Relaxed structures: amorphous Ni69La25P6

A learned potential made each cell by melting and quenching, and DFT then relaxed it at 0 K.

A cell of the glass, with its volume free (La24Ni67P6), relaxed in r2SCAN:
97
Lattice="11.66 0 0 0 11.66 0 0 0 11.66" pbc="T T T"
Ni 0.45 4.044 0.046
Ni 8.287 1.014 0.148
Ni 1.52 6.31 0.118
Ni 6.184 11.227 0.139
La 7.482 3.985 0.475
La 10.413 6.117 0.583
Ni 10.385 11.606 0.807
Ni 3.627 6.935 0.92
La 3.302 4.011 1.026
Ni 4.007 10.345 1.11
Ni 8.237 10.475 1.102
La 1.875 0.364 1.565
P 5.403 6.151 1.844
Ni 10.298 9.429 1.895
La 10.567 2.653 2.225
La 5.608 1.077 2.271
La 1.648 8.331 2.274
Ni 0.852 5.369 2.376
La 7.976 7.566 2.455
Ni 6.272 10.006 2.453
Ni 6.24 4.401 2.836
Ni 4.852 8.058 2.891
Ni 11.383 11.269 3.16
Ni 8.862 4.781 3.298
Ni 10.51 6.862 3.331
P 4.029 10.19 3.314
P 3.146 2.16 3.48
Ni 1.307 3.321 3.621
La 8.609 11.288 3.624
P 7.582 2.868 3.809
La 3.306 5.282 4.031
Ni 11.295 9.086 3.965
Ni 11.136 4.709 4.241
Ni 1.942 10.254 4.248
Ni 5.119 2.867 4.321
Ni 1.391 0.903 4.467
Ni 6.566 8.657 4.615
Ni 3.792 0.427 4.781
Ni 5.728 10.776 4.762
La 6.669 5.559 5.173
Ni 9.445 5.982 5.353
La 10.762 1.738 5.524
Ni 2.89 2.692 5.541
Ni 8.821 3.597 5.53
La 0.617 7.136 5.664
Ni 0.038 10.678 5.71
La 9.097 8.547 5.775
Ni 1.011 3.953 5.963
La 3.957 8.618 5.982
Ni 2.357 11.125 6.523
La 6.713 1.533 6.55
Ni 4.675 3.687 6.64
Ni 2.978 5.396 6.572
Ni 10.588 4.547 6.732
Ni 6.946 10.108 6.728
Ni 9.149 11.209 6.703
Ni 1.326 1.565 6.941
Ni 6.441 7.803 6.936
Ni 4.733 10.972 7.003
Ni 3.9 1.459 7.23
Ni 5.146 5.889 7.235
Ni 10.484 6.723 7.639
P 0.849 10.004 7.638
Ni 9.276 1.788 7.782
Ni 0.965 5.477 7.809
Ni 2.467 3.439 7.881
Ni 10.392 9.32 7.931
Ni 11.133 0.047 8.034
Ni 0.758 7.973 8.425
La 8.341 5.173 8.482
Ni 7.948 8.371 8.642
Ni 5.431 9.304 8.564
Ni 2.81 9.51 8.627
La 11.442 3.16 8.963
Ni 5.423 0.304 9.148
Ni 6.176 6.815 9.105
La 2.344 0.509 9.321
La 4.9 3.578 9.313
La 3.316 6.871 9.326
La 8.227 10.816 9.483
Ni 8.064 2.306 9.704
Ni 9.968 7.696 9.682
Ni 0.166 6.194 9.867
Ni 2.01 4.656 9.962
Ni 10.115 0.908 10.066
Ni 4.193 10.393 10.388
Ni 7.957 6.818 10.701
La -0.001 9.591 10.719
P 6.374 1.477 10.758
Ni 2.298 2.54 10.927
Ni 9.843 2.968 11.313
Ni 5.753 5.886 11.272
Ni 2.63 8.863 11.311
Ni 4.288 1.08 11.359
La 5.878 8.579 11.422
Ni 0.196 1.576 11.475
Ni 9.084 8.664 11.614

A cell of the glass, with its volume free (La26Ni71P6), relaxed in r2SCAN:
103
Lattice="11.948 0 0 0 11.948 0 0 0 11.948" pbc="T T T"
La 8.547 2.105 0.182
Ni 8.53 11.092 0.248
Ni 8.833 4.647 0.293
Ni 3.274 8.553 0.415
Ni 10.614 0.353 0.452
La 5.365 4.467 0.543
Ni 6.379 0.015 0.614
Ni 0.974 0.791 0.759
La 11.7 3.755 0.855
Ni 2.017 10.539 0.932
P 5.075 1.547 1.293
Ni 4.53 10.478 1.29
Ni 8.999 9.073 1.353
Ni 5.281 8.337 1.609
Ni 3.243 0.536 1.751
Ni 3.899 6.528 1.758
Ni 6.891 10.053 1.77
Ni 2.465 4.653 1.999
La 1.226 7.203 1.957
La 11.51 10.261 1.974
La 7.467 6.84 2.099
P 10.326 7.553 2.16
Ni 7.788 4.135 2.421
Ni 9.882 5.472 2.402
Ni 3.879 2.837 2.542
Ni 1.625 2.418 2.585
Ni 11.423 1.294 2.657
Ni 9.807 3.065 2.767
Ni 6.33 2.289 2.921
Ni 5.516 11.923 2.935
Ni 1.467 0.049 3.108
La 8.661 0.213 3.095
La 3.287 9.797 3.577
Ni 5.083 7.325 3.763
Ni 2.795 6.415 3.97
La 5.396 4.632 4.212
Ni 2.456 3.992 4.307
La 6.676 9.64 4.277
Ni 8.082 2.757 4.406
La 11.649 4.273 4.429
Ni 8.761 5.008 4.586
Ni 10.309 1.789 4.727
Ni 0.922 1.75 4.762
La 10.136 7.689 5.143
La 3.725 1.483 5.245
P 1.247 7.953 5.221
Ni 7.065 6.766 5.289
La 0.166 11.206 5.507
P 9.17 10.605 5.671
Ni 1.539 5.854 5.966
Ni 7.18 4.099 6.204
Ni 3.719 4.635 6.312
La 4.055 7.531 6.338
La 7.158 1.044 6.471
Ni 9.373 3.212 6.45
P 4.819 10.567 6.488
Ni 1.68 3.469 6.587
Ni 9.872 0.532 6.735
Ni 11.574 2.206 6.732
Ni 8.656 5.837 6.884
Ni 1.667 1.14 7.147
Ni 5.991 5.808 7.315
Ni 0.219 7.78 7.293
Ni 10.489 9.829 7.344
Ni 5.327 3.447 7.519
La 7.441 8.771 7.45
Ni 3.691 11.941 7.813
La 11.297 5.056 7.928
Ni 9.859 7.572 8.183
La 1.674 9.833 8.301
Ni 11.743 0.286 8.39
Ni 3.263 2.331 8.431
Ni 4.407 9.472 8.436
Ni 6.071 11.094 8.351
Ni 10.213 2.165 8.621
Ni 5.548 1.336 8.836
La 2.903 5.42 8.833
Ni 0.74 2.796 8.87
Ni 7.675 6.639 8.94
La 7.907 3.811 9.037
Ni 5.31 7.462 9.087
Ni 11.374 9.042 9.443
Ni 1.844 0.649 9.468
La 9.445 11.462 9.489
Ni 5.647 5.254 9.64
P 4.848 3.235 9.682
Ni 0.885 7.134 9.812
Ni 3.202 8.156 10.048
Ni 6.935 11.945 10.308
Ni 10.556 3.661 10.404
Ni 0.737 4.846 10.507
Ni 11.671 1.509 10.598
La 3.818 11.299 10.736
Ni 0.423 11.196 10.869
La 10.218 6.964 11.04
La 6.669 9.015 11.031
Ni 5.659 1.84 11.163
Ni 7.267 6.075 11.183
Ni 1.149 8.966 11.265
Ni 4.856 6.917 11.444
La 2.503 2.666 11.457
Ni 10.5 9.854 11.517
Ni 2.384 6.296 11.629

A cell of the glass, with its volume free (La24Ni67P6), relaxed in r2SCAN:
97
Lattice="11.766 0 0 0 11.766 0 0 0 11.766" pbc="T T T"
La 6.442 1.618 0.07
Ni 10.666 7.368 0.411
Ni 0.654 9.443 0.399
Ni 2.43 11.547 0.437
La 3.001 2.663 0.488
La 5.914 8.192 0.616
La 11.296 4.281 0.722
Ni 3.038 9.28 0.753
P 8.68 6.416 0.952
Ni 8.488 4.148 1.137
Ni 8.543 8.668 1.094
La 11.352 0.359 1.246
Ni 8.484 11.041 1.3
Ni 8.721 1.758 1.436
Ni 1.426 7.731 1.893
Ni 2.495 5.503 2.2
La 5.944 4.943 2.333
Ni 3.854 7.684 2.256
Ni 1.663 10.27 2.42
La 4.904 10.839 2.451
Ni 1.548 3.181 2.696
Ni 1.731 0.853 2.775
Ni 3.891 1.708 2.811
Ni 9.476 5.635 2.887
Ni 8.014 7.392 3.031
La 10.697 8.739 2.963
Ni 7.631 9.783 3.023
Ni 7.609 0.446 3.106
Ni 3.705 3.893 3.57
La 9.111 3.128 3.903
La 0.466 5.299 3.898
Ni 3.986 6.192 3.961
Ni 11.73 1.858 4.184
Ni 3.143 11.474 4.281
Ni 0.701 11.214 4.379
La 2.34 8.446 4.542
Ni 7.88 5.556 4.806
La 6.264 7.921 4.845
Ni 9.867 6.913 4.894
La 5.71 1.705 4.966
Ni 6.997 10.812 5.015
La 9.63 11.482 4.967
Ni 5.506 4.771 5.079
La 2.149 2.232 5.59
Ni 3.242 4.785 5.734
Ni 7.238 3.689 6.213
Ni 0.241 7.308 6.164
Ni 0.069 9.801 6.228
Ni 2.201 10.869 6.334
Ni 10.579 2.197 6.385
Ni 0.316 0.45 6.544
P 10.123 8.497 6.537
P 1.463 5.511 6.635
Ni 8.405 7.113 6.765
Ni 8.169 9.486 6.752
P 8.461 2.063 6.884
Ni 6.54 5.832 6.902
Ni 7.704 0.039 7.041
Ni 4.852 3.582 7.106
La 4.903 10.601 7.143
La 10.369 4.983 7.252
Ni 2.033 8.701 7.269
La 4.082 6.6 7.746
Ni 6.359 1.873 7.849
Ni 4.069 1.435 7.904
Ni 6.518 8.013 8.021
Ni 1.992 0.495 8.247
Ni 11.475 8.396 8.323
Ni 0.179 2.019 8.429
Ni 1.335 6.708 8.409
Ni 9.617 2.313 8.69
Ni 7.272 10.288 8.725
La 10.431 11.185 8.757
La 2.127 3.615 8.93
La 7.274 4.278 9.039
Ni 7.911 0.856 9.346
Ni 5.632 0.151 9.483
Ni 4.865 2.87 9.596
Ni 10.895 4.032 9.705
La 8.585 7.886 9.742
La 2.368 9.961 9.655
Ni 5.481 9.25 9.822
Ni 11.433 6.333 10.005
Ni 5.471 6.826 10.026
Ni 3.536 0.825 10.207
Ni 1.246 0.99 10.457
P 11.43 8.569 10.473
Ni 10.981 1.883 10.606
P 4.849 4.779 10.838
Ni 9.349 5.39 10.853
Ni 8.912 2.878 10.97
Ni 7.282 10.635 11.034
Ni 9.186 0.445 11.206
La 2.38 6.713 11.357
Ni 4.646 10.803 11.412
Ni 6.93 5.473 11.538
Ni 9.934 9.915 11.482

A cell of the glass, with its volume free (La26Ni71P6), relaxed in r2SCAN:
103
Lattice="11.9536 0 0 0 11.9536 0 0 0 11.9536" pbc="T T T"
Ni 11.352 9.869 0.103
Ni 3.349 6.209 0.256
La 4.978 1.797 0.375
Ni 4.766 10.277 0.684
Ni 7.917 2.148 0.801
Ni 2.764 3.859 0.81
Ni 11.385 4.415 0.839
Ni 7.921 7.405 1.036
Ni 1.06 11.394 0.951
Ni 4.988 4.629 1.093
La 1.945 8.502 1.136
Ni 2.43 1.423 1.415
La 10.687 1.665 1.538
La 10.718 6.936 1.532
P 3.171 11.29 1.69
Ni 1.362 5.504 1.824
La 8 4.683 2.005
Ni 7.892 9.509 2.036
La 5.5 7.694 2.076
Ni 0.943 3.121 2.19
Ni 3.548 5.902 2.671
La 10.524 10.336 2.728
Ni 8.39 0.841 2.868
Ni 6.633 2.438 3.035
Ni 0.882 0.802 3.166
Ni 11.249 4.439 3.204
Ni 1.654 10.5 3.229
Ni 5.495 4.6 3.335
Ni 8.657 7.635 3.331
La 6.029 11.287 3.28
Ni 3.32 0.257 3.668
La 3.139 3.148 3.791
Ni 10.861 8.047 4.322
Ni 10.755 0.624 4.528
Ni 0.18 2.618 4.49
Ni 9.963 5.9 4.477
Ni 5.042 1.514 4.639
La 1.174 6.09 4.592
P 0.606 9.264 4.647
La 3.504 8.712 4.716
Ni 7.941 9.627 4.74
P 8.727 11.694 4.775
La 9.185 3.032 4.865
Ni 4.228 5.856 4.978
La 6.736 6.642 5.186
Ni 7.263 1.312 5.326
Ni 6.267 3.527 5.255
Ni 9.052 7.671 5.709
Ni 5.65 9.538 5.796
Ni 4.213 11.535 5.805
Ni 11.321 4.41 5.915
La 1.563 11.903 6.067
Ni 1.357 3.156 6.502
Ni 11.505 1.701 6.64
Ni 3.075 4.638 6.562
Ni 11.141 6.859 6.606
Ni 1.143 8.463 6.616
Ni 9.336 0.733 6.685
Ni 9.202 5.408 6.727
La 10.366 10.046 6.851
Ni 3.374 6.973 7.019
P 7.273 4.291 7.054
Ni 7.519 8.729 7.127
La 4.516 2.377 7.22
Ni 5.229 5.339 7.241
Ni 3.481 9.711 7.238
La 6.849 11.276 7.482
Ni 7.444 2.181 7.726
Ni 7.345 6.331 7.985
Ni 9.366 7.653 8.027
La 1.174 5.419 8.226
Ni 4.324 11.6 8.312
Ni 1.235 1.769 8.408
P 2.256 8.353 8.421
La 9.976 3.099 8.553
Ni 11.094 0.469 8.715
Ni 10.544 5.802 8.709
La 5.306 8.199 8.848
Ni 8.68 0.489 8.965
Ni 6.64 4.076 9.118
Ni 3.396 1.549 9.484
Ni 8.287 9.132 9.472
Ni 5.827 1.122 9.565
La 11.538 8.236 9.907
La 4.172 4.676 10.024
Ni 9.949 10.727 10.13
Ni 7.741 2.313 10.297
Ni 2.444 7.387 10.331
La 2.484 10.969 10.267
La 8.257 6.264 10.447
Ni 5.314 10.775 10.386
P 11.098 5.138 10.726
Ni 9.885 1.291 10.831
La 0.99 2.509 10.983
Ni 11.793 11.89 10.996
Ni 1.211 5.585 11.373
Ni 4.353 8.299 11.385
Ni 9.488 3.642 11.462
Ni 6.784 4.05 11.555
Ni 6.645 8.95 11.578
La 7.766 11.49 11.682
Ni 5.87 6.423 11.791
Ni 9.131 9.04 11.795

A cell of the glass, with its volume free (La24Ni67P6), relaxed in r2SCAN:
97
Lattice="11.7534 0 0 0 11.7534 0 0 0 11.7534" pbc="T T T"
Ni 2.498 2.879 0.105
P 10.724 4.127 0.138
Ni 8.578 4.268 0.173
P 7.017 5.738 0.215
La 10.555 7.136 0.508
Ni 4.246 7.203 0.53
La 0.44 0.966 0.611
Ni 4.662 11.271 0.642
Ni 0.788 4.11 1.142
Ni 11.588 9.752 1.136
Ni 9.624 2.225 1.28
Ni 2.089 8.155 1.53
Ni 3.246 1.114 1.581
La 4.241 4.308 1.592
Ni 8.694 9.266 1.556
Ni 2.326 10.641 1.553
Ni 9.567 11.517 1.609
Ni 8.363 6.776 1.705
Ni 4.433 9.167 1.865
Ni 6.569 10.734 1.887
Ni 5.967 6.384 2.007
Ni 5.616 1.286 2.148
Ni 10.09 4.753 2.165
Ni 1.974 2.77 2.555
Ni 7.981 0.981 2.73
La 7.483 3.621 2.808
Ni 3.849 7.007 2.933
Ni 0.037 8.17 2.95
Ni 4.195 11.222 3.017
La 1.396 5.698 3.45
Ni 2.097 0.603 3.607
Ni 9.36 8.384 3.587
Ni 8.301 10.499 3.572
Ni 7.892 5.996 3.825
Ni 10.373 6.407 3.753
La 6.326 8.547 3.756
La 11.125 10.815 3.791
La 10.936 2.7 3.865
Ni 6.223 11.63 4.066
Ni 5.538 5.601 4.183
La 2.537 9.202 4.331
La 4.546 2.211 4.618
Ni 1.794 2.889 4.839
Ni 9.436 4.618 5.009
Ni 3.653 6.332 5.34
Ni 11.223 8.289 5.331
Ni 4.242 11.291 5.401
La 8.073 0.658 5.689
Ni 11.407 5.764 5.722
Ni 8.932 9.559 5.674
Ni 7.021 4.467 5.809
Ni 1.45 7.046 6.024
Ni 1.931 4.681 6.289
P 5.699 6.309 6.272
La 8.625 7.076 6.287
Ni 11.542 3.499 6.421
La 1.535 0.861 6.48
Ni 10.949 10.455 6.499
Ni 8.925 3.082 6.618
Ni 1.214 9.234 6.844
Ni 10.527 1.153 6.872
Ni 6.639 2.504 7.214
La 5.715 9.696 7.292
Ni 4.734 0.792 7.361
Ni 3.128 10.527 7.407
Ni 10.044 5.149 7.528
La 4.291 3.967 7.615
La 3.169 7.21 7.942
Ni 0.575 5.556 8.032
Ni 5.989 6.865 8.348
Ni 0.67 10.972 8.302
Ni 10.415 3.037 8.4
P 6.654 0.587 8.486
La 11.359 7.948 8.543
La 9.223 10.679 8.597
Ni 8.665 1.546 8.749
La 7.776 4.551 9.08
Ni 11.252 0.982 9.259
Ni 5.54 2.236 9.448
La 1.064 3.288 9.414
Ni 2.106 9.385 9.391
Ni 4.564 8.113 9.839
La 3.488 0.109 9.94
Ni 10.703 5.102 9.898
Ni 4.008 3.898 10.35
Ni 5.338 5.941 10.502
Ni 11.65 10.472 10.478
Ni 9.942 2.644 10.59
Ni 9.769 0.391 10.97
La 2.087 6.223 11.137
Ni 6.218 3.775 11.288
La 6.715 8.689 11.463
P 1.447 9.377 11.5
Ni 3.564 9.401 11.463
La 7.301 1.008 11.565
P 9.745 10.063 11.591
Ni 4.708 1.99 11.716

A cell of the glass, with its volume free (La26Ni71P6), relaxed in r2SCAN:
103
Lattice="11.9582 0 0 0 11.9582 0 0 0 11.9582" pbc="T T T"
La 3.754 1.065 0.219
Ni 5.349 3.519 0.218
Ni 10.249 4.644 0.235
Ni 6.333 5.929 0.279
Ni 7.879 4.139 0.436
Ni 0.275 6.146 0.392
Ni 7.521 8.248 0.557
La 2.669 4.79 0.932
La 11.177 2.142 0.954
La 9.065 10.724 0.967
Ni 3.291 9.479 1.343
La 9.978 7.139 1.365
Ni 1.991 7.518 1.421
Ni 11.637 11.106 1.854
Ni 6.576 2.71 2.116
Ni 11.868 4.456 2.098
Ni 4.208 7.197 2.127
Ni 5.334 4.939 2.243
Ni 4.213 2.662 2.305
Ni 6.615 6.944 2.438
P 7.827 0.959 2.475
Ni 1.824 2.629 2.563
Ni 0.278 8.917 2.732
La 5.718 9.785 2.821
Ni 8.292 8.502 2.947
La 2.075 11.524 2.939
La 8.699 4.38 2.968
Ni 0.48 6.604 2.982
Ni 10.196 9.867 3.27
Ni 5.769 0.781 3.448
P 11.551 3.075 3.812
Ni 8.033 11.22 3.856
Ni 10.5 7.584 4.067
Ni 3.589 1.414 4.219
Ni 11.112 5.185 4.337
Ni 4.993 6.596 4.308
La 2.587 8.303 4.312
La 10.454 0.419 4.368
Ni 7.985 1.935 4.456
La 5.56 3.946 4.589
La 2.067 4.706 4.613
Ni 1.192 1.869 4.71
Ni 6.972 7.769 4.776
Ni 4.413 11.097 5.027
Ni 8.817 9.231 5.103
Ni 9.93 3.342 5.412
Ni 6.684 10.198 5.512
Ni 0.346 6.792 5.586
Ni 2.279 0.028 5.822
Ni 4.952 8.653 5.773
La 11.36 9.334 6.05
P 2.96 2.253 6.184
Ni 7.685 3.542 6.221
La 9.059 6.331 6.193
La 6.098 0.959 6.31
Ni 3.577 6.638 6.348
Ni 8.694 11.233 6.344
Ni 3.059 9.886 6.615
Ni 11.429 4.786 6.727
Ni 5.916 6.698 6.741
Ni 9.019 1.593 6.803
La 0.071 1.82 7.255
Ni 1.664 5.548 7.289
Ni 1.772 8.007 7.273
Ni 5.169 10.539 7.442
Ni 1.027 10.728 7.42
La 4.571 4.268 7.847
Ni 9.548 3.8 7.853
Ni 7.215 5.079 7.922
Ni 11.72 6.78 7.995
La 7.226 8.993 8.006
Ni 4.263 8.227 8.085
Ni 2.162 3.342 8.193
Ni 7.898 0.276 8.525
Ni 7.459 2.781 8.524
La 3.204 0.427 8.581
Ni 9.927 8.133 8.558
Ni 0.205 8.962 8.934
P 9.474 1.877 8.984
Ni 2.472 9.615 9.058
La 10.134 10.866 9.105
Ni 5.585 6.467 9.152
P 6.018 11.68 9.42
La 2.343 6.804 9.66
Ni 0.905 11.432 9.689
Ni 5.506 1.896 9.785
La 11.812 4.289 9.79
Ni 4.63 10.093 9.781
La 8.491 6.209 10.131
Ni 11.168 1.231 10.187
Ni 1.526 1.897 10.209
Ni 6.539 4.188 10.187
Ni 3.493 3.376 10.297
Ni 9.109 3.456 10.438
Ni 11.212 7.246 10.384
Ni 7.249 10.267 10.673
P 4.735 5.239 10.791
Ni 9.185 8.752 10.799
Ni 2.769 10.688 11.297
La 7.506 1.511 11.459
La 5.061 8.276 11.504
La 0.604 9.301 11.801
Ni 0.687 0.22 11.884
